Relaxed structures from a DFT study of the etch step (*Ge)GeF3 + H2O(g) → *GeH + GeF3(OH)(g) (H2O breaking the last Ge-Ge back bond; once the site has reacted with 2 HF) on Ge(100)-(2×1), with one H on each dimer atom

They can include metastable forms, forms that only their symmetry keeps from distorting, and reference structures, such as a clean host or a free molecule. Many lattices were held, and may come from another functional. Learned potentials proposed many of the starting structures, and made any amorphous part.

A slab (3 F, 56 Ge and 25 H atoms), relaxed in r2SCAN+rVV10 with the first 32 atoms held:
84
Lattice="11.3135 0 0 0 11.3135 0 0 0 25" pbc="T T F"
H 3.677 0.849 6.007
H 9.331 0.846 6
H 4.808 1.98 6.007
H 10.467 1.982 6
H 0.846 3.674 6
H 6.505 3.677 6.007
H 1.982 4.811 6
H 7.637 4.808 6.007
H 3.674 6.503 6
H 9.334 6.505 6.007
H 4.811 7.639 6
H 10.465 7.637 6.007
H 0.849 9.334 6.007
H 6.503 9.331 6
H 1.98 10.465 6.007
H 7.639 10.467 6
Ge 2.828 0 6.937
Ge 8.485 0 6.937
Ge 0 2.828 6.937
Ge 5.657 2.828 6.937
Ge 2.828 5.657 6.937
Ge 8.485 5.657 6.937
Ge 0 8.485 6.937
Ge 5.657 8.485 6.937
Ge 1.414 1.414 8.352
Ge 7.071 1.414 8.352
Ge 4.243 4.243 8.352
Ge 9.899 4.243 8.352
Ge 1.414 7.071 8.352
Ge 7.071 7.071 8.352
Ge 4.243 9.899 8.352
Ge 9.899 9.899 8.352
Ge 0.013 5.64 9.741
Ge 5.668 0.004 9.782
Ge 11.292 0.019 9.761
Ge 2.829 2.846 9.77
Ge 8.512 2.793 9.762
Ge 5.629 5.68 9.762
Ge 2.855 8.457 9.758
Ge 8.463 8.499 9.766
Ge 7.092 4.261 11.082
Ge 9.915 7.065 11.097
Ge 1.425 9.899 11.083
Ge 4.277 1.469 11.172
Ge 1.391 4.232 11.207
Ge 7.048 9.884 11.244
Ge 9.891 1.396 11.267
Ge 4.238 7.064 11.267
Ge 8.519 5.626 12.462
Ge 0.009 8.489 12.46
Ge 2.843 11.303 12.456
Ge 5.757 2.896 12.565
Ge 0.014 2.828 12.691
Ge 2.739 5.671 12.673
Ge 5.648 8.483 12.728
Ge 8.458 11.277 12.707
Ge 1.444 1.277 13.982
Ge 4.124 4.092 13.972
Ge 9.863 4.297 14.017
Ge 7.224 7.031 13.951
Ge 1.32 7.165 14.044
Ge 9.956 9.795 14.011
Ge 4.147 9.964 14.032
Ge 7.032 1.454 14.071
H 6.512 5.934 14.774
Ge 5.118 0.51 15.289
Ge 3.278 2.202 15.275
Ge 10.796 6.166 15.303
Ge 9.031 7.934 15.296
Ge 2.285 9.023 15.311
Ge 0.491 10.76 15.269
Ge 8.475 2.872 15.426
F 4.703 7.266 15.785
Ge 4.542 5.524 15.903
H 9.412 1.969 16.257
H 7.632 3.72 16.394
H 5.473 0.146 16.747
H 2.922 2.651 16.706
F 2.997 5.496 16.722
H 11.18 5.782 16.745
H 8.604 8.328 16.725
H 0.105 11.191 16.702
H 2.615 8.68 16.773
F 5.64 5.121 17.182

A slab (3 F, 56 Ge and 25 H atoms), relaxed in r2SCAN+rVV10 with the first 32 atoms held:
84
Lattice="11.3135 0 0 0 11.3135 0 0 0 25" pbc="T T F"
H 3.677 0.849 6.007
H 9.331 0.846 6
H 4.808 1.98 6.007
H 10.467 1.982 6
H 0.846 3.674 6
H 6.505 3.677 6.007
H 1.982 4.811 6
H 7.637 4.808 6.007
H 3.674 6.503 6
H 9.334 6.505 6.007
H 4.811 7.639 6
H 10.465 7.637 6.007
H 0.849 9.334 6.007
H 6.503 9.331 6
H 1.98 10.465 6.007
H 7.639 10.467 6
Ge 2.828 0 6.937
Ge 8.485 0 6.937
Ge 0 2.828 6.937
Ge 5.657 2.828 6.937
Ge 2.828 5.657 6.937
Ge 8.485 5.657 6.937
Ge 0 8.485 6.937
Ge 5.657 8.485 6.937
Ge 1.414 1.414 8.352
Ge 7.071 1.414 8.352
Ge 4.243 4.243 8.352
Ge 9.899 4.243 8.352
Ge 1.414 7.071 8.352
Ge 7.071 7.071 8.352
Ge 4.243 9.899 8.352
Ge 9.899 9.899 8.352
Ge 0.012 5.639 9.741
Ge 5.668 0.003 9.783
Ge 11.291 0.02 9.761
Ge 2.829 2.845 9.769
Ge 8.509 2.795 9.763
Ge 5.629 5.681 9.763
Ge 2.853 8.458 9.76
Ge 8.462 8.499 9.765
Ge 7.091 4.262 11.085
Ge 9.913 7.065 11.095
Ge 1.424 9.903 11.085
Ge 4.278 1.47 11.172
Ge 1.389 4.229 11.205
Ge 7.046 9.881 11.244
Ge 9.888 1.397 11.268
Ge 4.237 7.065 11.268
Ge 8.519 5.627 12.463
Ge 0.004 8.491 12.458
Ge 2.842 11.307 12.459
Ge 5.752 2.901 12.568
Ge 0.013 2.827 12.691
Ge 2.738 5.669 12.669
Ge 5.644 8.484 12.733
Ge 8.453 11.277 12.707
Ge 1.445 1.283 13.986
Ge 4.127 4.104 13.98
Ge 9.863 4.296 14.017
Ge 7.227 7.034 13.953
Ge 1.317 7.164 14.037
Ge 9.953 9.796 14.011
Ge 4.143 9.967 14.038
Ge 7.026 1.454 14.072
H 6.515 5.939 14.78
Ge 5.113 0.514 15.296
Ge 3.278 2.213 15.282
Ge 10.798 6.166 15.302
Ge 9.035 7.934 15.3
Ge 2.276 9.023 15.31
Ge 0.487 10.764 15.269
Ge 8.464 2.88 15.424
F 4.723 7.3 15.793
Ge 4.537 5.56 15.897
H 9.39 1.989 16.28
H 7.608 3.741 16.37
H 2.921 2.659 16.713
F 2.971 5.55 16.679
H 11.184 5.786 16.745
H 8.607 8.325 16.729
H 0.1 11.19 16.703
H 5.468 0.154 16.755
H 2.602 8.679 16.773
F 5.606 5.143 17.195

A slab (3 F, 56 Ge and 25 H atoms), relaxed in r2SCAN+rVV10 with the first 32 atoms held:
84
Lattice="11.3135 0 0 0 11.3135 0 0 0 27.5" pbc="T T F"
H 3.677 0.849 6.007
H 9.331 0.846 6
H 4.808 1.98 6.007
H 10.467 1.982 6
H 0.846 3.674 6
H 6.505 3.677 6.007
H 1.982 4.811 6
H 7.637 4.808 6.007
H 3.674 6.503 6
H 9.334 6.505 6.007
H 4.811 7.639 6
H 10.465 7.637 6.007
H 0.849 9.334 6.007
H 6.503 9.331 6
H 1.98 10.465 6.007
H 7.639 10.467 6
Ge 2.828 0 6.937
Ge 8.485 0 6.937
Ge 0 2.828 6.937
Ge 5.657 2.828 6.937
Ge 2.828 5.657 6.937
Ge 8.485 5.657 6.937
Ge 0 8.485 6.937
Ge 5.657 8.485 6.937
Ge 1.414 1.414 8.352
Ge 7.071 1.414 8.352
Ge 4.243 4.243 8.352
Ge 9.899 4.243 8.352
Ge 1.414 7.071 8.352
Ge 7.071 7.071 8.352
Ge 4.243 9.899 8.352
Ge 9.899 9.899 8.352
Ge 0.013 5.639 9.742
Ge 5.67 0.004 9.781
Ge 11.289 0.023 9.76
Ge 2.829 2.846 9.769
Ge 8.508 2.796 9.763
Ge 5.627 5.684 9.762
Ge 2.85 8.46 9.762
Ge 8.466 8.496 9.764
Ge 7.087 4.263 11.082
Ge 9.915 7.065 11.097
Ge 1.419 9.904 11.085
Ge 4.277 1.468 11.171
Ge 1.389 4.23 11.208
Ge 7.05 9.882 11.24
Ge 9.892 1.403 11.268
Ge 4.236 7.067 11.269
Ge 8.519 5.626 12.459
Ge 0.003 8.493 12.46
Ge 2.841 11.307 12.46
Ge 5.749 2.904 12.566
Ge 0.014 2.829 12.696
Ge 2.739 5.67 12.673
Ge 5.645 8.488 12.729
Ge 8.458 11.279 12.703
Ge 7.225 7.037 13.947
Ge 1.449 1.286 13.99
Ge 4.128 4.109 13.989
Ge 9.859 4.298 14.017
Ge 1.316 7.167 14.039
Ge 9.955 9.801 14.013
Ge 4.145 9.967 14.038
Ge 7.028 1.454 14.064
H 6.51 5.936 14.778
Ge 5.116 0.515 15.291
Ge 3.282 2.215 15.289
Ge 10.795 6.168 15.301
Ge 9.032 7.939 15.298
Ge 2.278 9.024 15.313
Ge 0.489 10.766 15.272
Ge 8.464 2.876 15.424
F 4.726 7.304 15.806
Ge 4.538 5.564 15.906
H 9.392 1.983 16.274
H 7.609 3.732 16.373
H 5.474 0.152 16.749
H 2.926 2.655 16.722
F 2.978 5.551 16.697
H 11.18 5.785 16.743
H 8.601 8.33 16.727
H 0.101 11.192 16.706
H 2.604 8.681 16.776
F 5.614 5.139 17.196

A slab (3 F, 56 Ge, 27 H and 1 O atoms), relaxed in r2SCAN+rVV10 with the first 32 atoms held:
87
Lattice="11.3135 0 0 0 11.3135 0 0 0 27.5" pbc="T T F"
H 3.677 0.849 6.007
H 9.331 0.846 6
H 4.808 1.98 6.007
H 10.467 1.982 6
H 0.846 3.674 6
H 6.505 3.677 6.007
H 1.982 4.811 6
H 7.637 4.808 6.007
H 3.674 6.503 6
H 9.334 6.505 6.007
H 4.811 7.639 6
H 10.465 7.637 6.007
H 0.849 9.334 6.007
H 6.503 9.331 6
H 1.98 10.465 6.007
H 7.639 10.467 6
Ge 2.828 0 6.937
Ge 8.485 0 6.937
Ge 0 2.828 6.937
Ge 5.657 2.828 6.937
Ge 2.828 5.657 6.937
Ge 8.485 5.657 6.937
Ge 0 8.485 6.937
Ge 5.657 8.485 6.937
Ge 1.414 1.414 8.352
Ge 7.071 1.414 8.352
Ge 4.243 4.243 8.352
Ge 9.899 4.243 8.352
Ge 1.414 7.071 8.352
Ge 7.071 7.071 8.352
Ge 4.243 9.899 8.352
Ge 9.899 9.899 8.352
Ge 0.017 5.641 9.744
Ge 5.67 0.005 9.78
Ge 11.287 0.022 9.761
Ge 2.832 2.846 9.767
Ge 8.507 2.795 9.767
Ge 5.63 5.678 9.763
Ge 2.851 8.456 9.761
Ge 8.465 8.5 9.765
Ge 7.084 4.257 11.091
Ge 9.915 7.066 11.094
Ge 1.419 9.9 11.079
Ge 4.276 1.468 11.172
Ge 1.404 4.234 11.209
Ge 7.054 9.893 11.242
Ge 9.892 1.402 11.271
Ge 4.242 7.063 11.267
Ge 8.524 5.623 12.455
Ge -0.001 8.495 12.46
Ge 2.836 11.305 12.45
Ge 5.749 2.891 12.582
Ge 0.028 2.828 12.683
Ge 2.753 5.671 12.689
Ge 5.644 8.495 12.717
Ge 8.451 11.29 12.719
Ge 7.225 7.04 13.931
Ge 1.446 1.282 13.981
Ge 4.125 4.079 14.013
Ge 9.878 4.293 13.998
Ge 1.316 7.172 14.036
Ge 9.947 9.8 14.017
Ge 4.145 9.974 14.022
Ge 7.024 1.459 14.103
H 6.493 5.942 14.752
Ge 5.109 0.497 15.313
Ge 3.27 2.184 15.306
Ge 10.796 6.163 15.29
Ge 9.029 7.93 15.295
Ge 2.278 9.033 15.299
Ge 0.484 10.766 15.266
Ge 8.466 2.918 15.423
F 4.631 7.305 15.692
Ge 4.595 5.567 15.912
H 9.361 2.063 16.343
H 7.643 3.879 16.291
H 2.862 2.621 16.725
H 11.183 5.776 16.732
H 8.598 8.31 16.727
H 0.104 11.2 16.7
H 5.437 0.051 16.751
H 2.603 8.696 16.765
F 3.124 5.474 16.853
F 5.776 5.398 17.201
O 5.722 2.652 17.578
H 5.858 3.599 17.73
H 5.123 2.373 18.278

A slab (3 F, 56 Ge, 27 H and 1 O atoms), relaxed in r2SCAN+rVV10 with the first 32 atoms held:
87
Lattice="11.3135 0 0 0 11.3135 0 0 0 27.5" pbc="T T F"
H 3.677 0.849 6.007
H 9.331 0.846 6
H 4.808 1.98 6.007
H 10.467 1.982 6
H 0.846 3.674 6
H 6.505 3.677 6.007
H 1.982 4.811 6
H 7.637 4.808 6.007
H 3.674 6.503 6
H 9.334 6.505 6.007
H 4.811 7.639 6
H 10.465 7.637 6.007
H 0.849 9.334 6.007
H 6.503 9.331 6
H 1.98 10.465 6.007
H 7.639 10.467 6
Ge 2.828 0 6.937
Ge 8.485 0 6.937
Ge 0 2.828 6.937
Ge 5.657 2.828 6.937
Ge 2.828 5.657 6.937
Ge 8.485 5.657 6.937
Ge 0 8.485 6.937
Ge 5.657 8.485 6.937
Ge 1.414 1.414 8.352
Ge 7.071 1.414 8.352
Ge 4.243 4.243 8.352
Ge 9.899 4.243 8.352
Ge 1.414 7.071 8.352
Ge 7.071 7.071 8.352
Ge 4.243 9.899 8.352
Ge 9.899 9.899 8.352
Ge 11.29 0.023 9.761
Ge 2.822 2.846 9.766
Ge 8.509 2.804 9.765
Ge 0.009 5.641 9.758
Ge 5.631 5.682 9.763
Ge 2.854 8.459 9.763
Ge 8.467 8.493 9.766
Ge 5.675 11.304 9.762
Ge 4.267 1.432 11.129
Ge 7.07 4.247 11.091
Ge 9.886 7.052 11.122
Ge 1.416 9.898 11.085
Ge 1.413 4.248 11.227
Ge 7.065 9.897 11.232
Ge 9.9 1.414 11.266
Ge 4.244 7.07 11.271
Ge 5.69 2.862 12.512
Ge 8.462 5.627 12.501
Ge 0 8.486 12.457
Ge 2.833 11.308 12.457
Ge 0.024 2.84 12.7
Ge 2.791 5.659 12.705
Ge 5.658 8.51 12.713
Ge 8.473 11.291 12.701
Ge 1.484 1.32 14.004
Ge 7 1.454 14.024
Ge 4.203 4.11 13.994
Ge 9.862 4.315 14.02
Ge 7.205 7.087 13.994
Ge 1.327 7.159 14.023
Ge 9.986 9.829 14.008
Ge 4.156 9.977 14.029
H 5.093 4.945 14.94
H 6.403 6.167 14.936
Ge 5.118 0.519 15.298
Ge 3.321 2.257 15.294
Ge 10.793 6.196 15.298
Ge 9.05 7.986 15.292
Ge 2.28 9.027 15.287
Ge 0.516 10.794 15.271
Ge 8.395 2.922 15.379
H 7.474 3.857 16.211
H 9.209 2.108 16.407
F 2.931 5.749 16.553
H 5.498 0.138 16.747
H 2.943 2.663 16.735
H 11.172 5.814 16.746
H 8.643 8.367 16.733
H 0.13 11.185 16.716
F 5.066 7.471 16.752
H 2.614 8.679 16.755
H 5.873 4.557 17.061
Ge 4.295 6.145 17.513
O 5.348 4.817 17.834
F 3.678 6.695 18.995

A slab (3 F, 56 Ge, 27 H and 1 O atoms), relaxed in r2SCAN+rVV10 with the first 32 atoms held:
87
Lattice="11.3135 0 0 0 11.3135 0 0 0 27.5" pbc="T T F"
H 3.677 0.849 6.007
H 9.331 0.846 6
H 4.808 1.98 6.007
H 10.467 1.982 6
H 0.846 3.674 6
H 6.505 3.677 6.007
H 1.982 4.811 6
H 7.637 4.808 6.007
H 3.674 6.503 6
H 9.334 6.505 6.007
H 4.811 7.639 6
H 10.465 7.637 6.007
H 0.849 9.334 6.007
H 6.503 9.331 6
H 1.98 10.465 6.007
H 7.639 10.467 6
Ge 2.828 0 6.937
Ge 8.485 0 6.937
Ge 0 2.828 6.937
Ge 5.657 2.828 6.937
Ge 2.828 5.657 6.937
Ge 8.485 5.657 6.937
Ge 0 8.485 6.937
Ge 5.657 8.485 6.937
Ge 1.414 1.414 8.352
Ge 7.071 1.414 8.352
Ge 4.243 4.243 8.352
Ge 9.899 4.243 8.352
Ge 1.414 7.071 8.352
Ge 7.071 7.071 8.352
Ge 4.243 9.899 8.352
Ge 9.899 9.899 8.352
Ge 0.024 5.637 9.746
Ge 5.669 0.008 9.777
Ge 11.287 0.022 9.761
Ge 2.831 2.846 9.769
Ge 8.502 2.797 9.766
Ge 5.628 5.679 9.765
Ge 2.85 8.453 9.761
Ge 8.465 8.499 9.762
Ge 7.074 4.253 11.094
Ge 9.917 7.065 11.087
Ge 1.417 9.896 11.078
Ge 4.273 1.466 11.171
Ge 1.418 4.24 11.223
Ge 7.052 9.895 11.232
Ge 9.888 1.404 11.267
Ge 4.239 7.063 11.272
Ge 8.521 5.626 12.443
Ge 2.837 11.296 12.448
Ge 11.307 8.493 12.458
Ge 5.73 2.896 12.59
Ge 0.024 2.831 12.676
Ge 2.772 5.67 12.719
Ge 5.639 8.506 12.707
Ge 8.45 11.285 12.711
Ge 7.217 7.05 13.905
Ge 1.436 1.273 13.963
Ge 9.873 4.3 13.993
Ge 1.311 7.174 14.037
Ge 9.939 9.795 14.016
Ge 4.142 9.968 14.032
Ge 7.011 1.45 14.087
Ge 4.136 4.082 14.067
H 6.449 5.938 14.666
Ge 5.102 0.497 15.319
Ge 3.25 2.169 15.299
Ge 10.784 6.17 15.291
Ge 9.008 7.927 15.295
Ge 2.268 9.032 15.305
Ge 0.476 10.766 15.261
Ge 8.504 2.861 15.4
F 4.491 7.197 15.637
Ge 4.765 5.495 15.992
H 9.449 1.961 16.225
H 7.727 3.751 16.384
H 2.781 2.559 16.714
H 11.166 5.781 16.735
H 8.577 8.311 16.725
H 0.095 11.209 16.692
H 5.449 0.099 16.767
H 2.589 8.702 16.773
F 6.136 5.662 17.072
F 3.489 5.29 17.178
O 5.341 3.088 17.461
H 6.033 3.692 17.76
H 4.565 3.348 17.974

A slab (3 F, 56 Ge, 27 H and 1 O atoms), relaxed in r2SCAN+rVV10 with the first 32 atoms held:
87
Lattice="11.3135 0 0 0 11.3135 0 0 0 27.5" pbc="T T F"
H 3.677 0.849 6.007
H 9.331 0.846 6
H 4.808 1.98 6.007
H 10.467 1.982 6
H 0.846 3.674 6
H 6.505 3.677 6.007
H 1.982 4.811 6
H 7.637 4.808 6.007
H 3.674 6.503 6
H 9.334 6.505 6.007
H 4.811 7.639 6
H 10.465 7.637 6.007
H 0.849 9.334 6.007
H 6.503 9.331 6
H 1.98 10.465 6.007
H 7.639 10.467 6
Ge 2.828 0 6.937
Ge 8.485 0 6.937
Ge 0 2.828 6.937
Ge 5.657 2.828 6.937
Ge 2.828 5.657 6.937
Ge 8.485 5.657 6.937
Ge 0 8.485 6.937
Ge 5.657 8.485 6.937
Ge 1.414 1.414 8.352
Ge 7.071 1.414 8.352
Ge 4.243 4.243 8.352
Ge 9.899 4.243 8.352
Ge 1.414 7.071 8.352
Ge 7.071 7.071 8.352
Ge 4.243 9.899 8.352
Ge 9.899 9.899 8.352
Ge 0.011 5.641 9.743
Ge 5.671 0.001 9.779
Ge 11.289 0.023 9.762
Ge 2.828 2.846 9.769
Ge 8.509 2.797 9.763
Ge 5.628 5.683 9.762
Ge 2.851 8.459 9.761
Ge 8.465 8.497 9.766
Ge 7.09 4.266 11.082
Ge 9.913 7.065 11.101
Ge 1.421 9.903 11.083
Ge 4.275 1.464 11.165
Ge 1.39 4.233 11.208
Ge 7.051 9.884 11.242
Ge 9.889 1.401 11.268
Ge 4.241 7.069 11.269
Ge 8.515 5.629 12.467
Ge 0.003 8.494 12.46
Ge 2.843 11.303 12.459
Ge 5.755 2.891 12.555
Ge 0.012 2.829 12.692
Ge 2.74 5.679 12.671
Ge 5.646 8.491 12.734
Ge 8.457 11.279 12.707
Ge 1.438 1.277 13.98
Ge 4.11 4.072 13.957
Ge 9.861 4.296 14.015
Ge 7.224 7.039 13.96
Ge 1.317 7.17 14.039
Ge 9.949 9.794 14.016
Ge 4.148 9.974 14.045
Ge 7.023 1.452 14.067
H 6.493 5.942 14.784
Ge 5.119 0.514 15.306
Ge 3.273 2.191 15.276
Ge 10.798 6.165 15.295
Ge 9.038 7.933 15.311
Ge 2.27 9.034 15.312
Ge 0.477 10.767 15.271
Ge 8.462 2.876 15.42
F 4.623 7.246 15.74
Ge 4.536 5.485 15.901
H 9.39 1.981 16.268
H 7.612 3.732 16.377
H 2.918 2.659 16.701
H 11.188 5.779 16.735
H 8.646 8.317 16.747
H 0.096 11.199 16.705
H 5.463 0.184 16.767
F 3.008 5.453 16.751
H 2.595 8.691 16.776
H 5.54 8.34 16.928
F 5.657 5.228 17.201
O 6.07 9.011 17.38
H 6.289 8.612 18.227

A slab (3 F, 56 Ge, 27 H and 1 O atoms), relaxed in r2SCAN+rVV10 with the first 32 atoms held:
87
Lattice="11.3135 0 0 0 11.3135 0 0 0 27.5" pbc="T T F"
H 3.677 0.849 6.007
H 9.331 0.846 6
H 4.808 1.98 6.007
H 10.467 1.982 6
H 0.846 3.674 6
H 6.505 3.677 6.007
H 1.982 4.811 6
H 7.637 4.808 6.007
H 3.674 6.503 6
H 9.334 6.505 6.007
H 4.811 7.639 6
H 10.465 7.637 6.007
H 0.849 9.334 6.007
H 6.503 9.331 6
H 1.98 10.465 6.007
H 7.639 10.467 6
Ge 2.828 0 6.937
Ge 8.485 0 6.937
Ge 0 2.828 6.937
Ge 5.657 2.828 6.937
Ge 2.828 5.657 6.937
Ge 8.485 5.657 6.937
Ge 0 8.485 6.937
Ge 5.657 8.485 6.937
Ge 1.414 1.414 8.352
Ge 7.071 1.414 8.352
Ge 4.243 4.243 8.352
Ge 9.899 4.243 8.352
Ge 1.414 7.071 8.352
Ge 7.071 7.071 8.352
Ge 4.243 9.899 8.352
Ge 9.899 9.899 8.352
Ge 0.025 5.636 9.745
Ge 5.669 0.007 9.775
Ge 11.287 0.022 9.761
Ge 2.832 2.846 9.77
Ge 8.502 2.797 9.765
Ge 5.627 5.68 9.765
Ge 2.851 8.453 9.761
Ge 8.465 8.499 9.762
Ge 7.074 4.252 11.093
Ge 9.917 7.061 11.087
Ge 1.416 9.895 11.077
Ge 4.274 1.463 11.169
Ge 1.417 4.239 11.222
Ge 7.052 9.895 11.232
Ge 9.888 1.405 11.266
Ge 4.238 7.063 11.273
Ge 8.52 5.626 12.444
Ge 2.836 11.296 12.445
Ge 11.309 8.49 12.456
Ge 5.735 2.89 12.586
Ge 0.022 2.832 12.677
Ge 2.77 5.67 12.718
Ge 5.64 8.506 12.706
Ge 8.451 11.284 12.708
Ge 7.217 7.052 13.906
Ge 1.434 1.271 13.96
Ge 9.871 4.299 13.994
Ge 1.309 7.171 14.039
Ge 9.941 9.794 14.012
Ge 4.141 9.968 14.028
Ge 7.015 1.448 14.087
Ge 4.14 4.077 14.054
H 6.449 5.943 14.673
Ge 5.101 0.497 15.313
Ge 3.248 2.169 15.289
Ge 10.78 6.171 15.292
Ge 9.007 7.93 15.293
Ge 2.271 9.029 15.303
Ge 0.478 10.763 15.258
Ge 8.498 2.864 15.402
F 4.478 7.181 15.627
Ge 4.751 5.479 15.988
H 9.442 1.969 16.234
H 7.715 3.758 16.376
H 2.781 2.566 16.703
H 11.159 5.785 16.737
H 8.578 8.316 16.723
H 0.095 11.206 16.689
H 5.446 0.098 16.761
H 2.592 8.701 16.772
F 6.11 5.656 17.083
F 3.462 5.276 17.16
O 5.347 3.076 17.448
H 5.984 3.719 17.787
H 4.545 3.247 17.958

A slab (55 Ge and 26 H atoms), relaxed in r2SCAN+rVV10 with the first 32 atoms held:
81
Lattice="11.3135 0 0 0 11.3135 0 0 0 27.5" pbc="T T F"
H 3.677 0.848 6.007
H 9.331 0.846 6
H 4.808 1.98 6.007
H 10.467 1.982 6
H 0.846 3.674 6
H 6.505 3.677 6.007
H 1.982 4.811 6
H 7.637 4.808 6.007
H 3.674 6.503 6
H 9.334 6.505 6.007
H 4.811 7.639 6
H 10.465 7.637 6.007
H 0.848 9.334 6.007
H 6.503 9.331 6
H 1.98 10.465 6.007
H 7.639 10.467 6
Ge 2.828 0 6.937
Ge 8.485 0 6.937
Ge 0 2.828 6.937
Ge 5.657 2.828 6.937
Ge 2.828 5.657 6.937
Ge 8.485 5.657 6.937
Ge 0 8.485 6.937
Ge 5.657 8.485 6.937
Ge 1.414 1.414 8.352
Ge 7.071 1.414 8.352
Ge 4.243 4.243 8.352
Ge 9.899 4.243 8.352
Ge 1.414 7.071 8.352
Ge 7.071 7.071 8.352
Ge 4.243 9.899 8.352
Ge 9.899 9.899 8.352
Ge 11.29 0.023 9.759
Ge 2.823 2.847 9.767
Ge 8.507 2.806 9.767
Ge 0.006 5.639 9.76
Ge 5.632 5.682 9.762
Ge 2.856 8.456 9.761
Ge 8.471 8.491 9.765
Ge 5.672 11.31 9.764
Ge 4.272 1.446 11.137
Ge 7.067 4.248 11.095
Ge 9.879 7.045 11.129
Ge 1.417 9.895 11.077
Ge 1.41 4.244 11.223
Ge 7.073 9.901 11.224
Ge 9.902 1.415 11.263
Ge 4.249 7.07 11.268
Ge 0.004 8.483 12.449
Ge 2.831 11.312 12.445
Ge 5.695 2.873 12.532
Ge 8.449 5.626 12.519
Ge 0.022 2.839 12.701
Ge 2.799 5.646 12.696
Ge 5.671 8.516 12.696
Ge 8.479 11.292 12.699
Ge 1.483 1.312 14
Ge 7.02 1.461 14.03
Ge 4.211 4.124 14.015
Ge 9.854 4.305 14.027
Ge 1.335 7.149 14.004
Ge 7.193 7.101 14.011
Ge 10 9.828 14.002
Ge 4.168 9.983 14.003
H 5.04 4.961 15.002
H 6.354 6.242 14.982
Ge 5.129 0.519 15.282
Ge 3.324 2.249 15.279
Ge 10.797 6.193 15.283
Ge 9.059 7.992 15.286
Ge 2.308 9.01 15.266
Ge 0.536 10.777 15.27
Ge 8.432 2.888 15.41
H 9.32 2.01 16.317
H 7.556 3.76 16.335
H 5.491 0.126 16.735
H 2.939 2.635 16.724
H 11.187 5.82 16.733
H 8.668 8.376 16.73
H 2.689 8.623 16.714
H 0.151 11.164 16.717

A slab (55 Ge and 26 H atoms), relaxed in r2SCAN+rVV10 with the first 32 atoms held:
81
Lattice="11.3135 0 0 0 11.3135 0 0 0 27.5" pbc="T T F"
H 3.677 0.849 6.007
H 9.331 0.846 6
H 4.808 1.98 6.007
H 10.467 1.982 6
H 0.846 3.674 6
H 6.505 3.677 6.007
H 1.982 4.811 6
H 7.637 4.808 6.007
H 3.674 6.503 6
H 9.334 6.505 6.007
H 4.811 7.639 6
H 10.465 7.637 6.007
H 0.849 9.334 6.007
H 6.503 9.331 6
H 1.98 10.465 6.007
H 7.639 10.467 6
Ge 2.828 0 6.937
Ge 8.485 0 6.937
Ge 0 2.828 6.937
Ge 5.657 2.828 6.937
Ge 2.828 5.657 6.937
Ge 8.485 5.657 6.937
Ge 0 8.485 6.937
Ge 5.657 8.485 6.937
Ge 1.414 1.414 8.352
Ge 7.071 1.414 8.352
Ge 4.243 4.243 8.352
Ge 9.899 4.243 8.352
Ge 1.414 7.071 8.352
Ge 7.071 7.071 8.352
Ge 4.243 9.899 8.352
Ge 9.899 9.899 8.352
Ge 11.29 0.023 9.759
Ge 2.823 2.845 9.766
Ge 8.508 2.805 9.767
Ge 0.007 5.639 9.761
Ge 5.633 5.68 9.763
Ge 2.857 8.458 9.76
Ge 8.469 8.491 9.767
Ge 5.674 11.307 9.761
Ge 4.271 1.438 11.131
Ge 7.069 4.245 11.096
Ge 9.877 7.042 11.132
Ge 1.418 9.897 11.077
Ge 1.412 4.243 11.225
Ge 7.071 9.901 11.225
Ge 9.901 1.411 11.264
Ge 4.247 7.069 11.268
Ge 0.005 8.482 12.448
Ge 2.831 11.311 12.448
Ge 5.694 2.865 12.524
Ge 8.45 5.619 12.523
Ge 0.024 2.835 12.7
Ge 2.8 5.646 12.696
Ge 5.669 8.514 12.697
Ge 8.479 11.288 12.7
Ge 1.487 1.314 14.004
Ge 7.015 1.456 14.027
Ge 4.218 4.124 14.01
Ge 9.857 4.297 14.028
Ge 1.335 7.149 14.006
Ge 7.19 7.093 14.011
Ge 10 9.824 14.004
Ge 4.163 9.979 14.004
H 5.059 4.963 14.985
H 6.347 6.243 14.986
Ge 5.125 0.517 15.281
Ge 3.327 2.256 15.283
Ge 10.797 6.187 15.281
Ge 9.058 7.985 15.284
Ge 2.307 9.008 15.27
Ge 0.537 10.777 15.27
Ge 8.409 2.903 15.405
H 7.506 3.806 16.274
H 9.264 2.047 16.364
H 5.494 0.129 16.732
H 2.946 2.647 16.728
H 11.185 5.815 16.732
H 8.668 8.366 16.731
H 2.69 8.625 16.719
H 0.152 11.161 16.718

A free molecule (3 F, 1 Ge, 1 H and 1 O atoms), relaxed in r2SCAN+rVV10:
6
pbc="F F F"
Ge -0.318 0.153 -0.056
F -1.266 -0.783 1.009
F -0.114 1.668 0.7
F -1.195 0.388 -1.489
O 1.178 -0.609 -0.468
H 1.716 -0.818 0.305
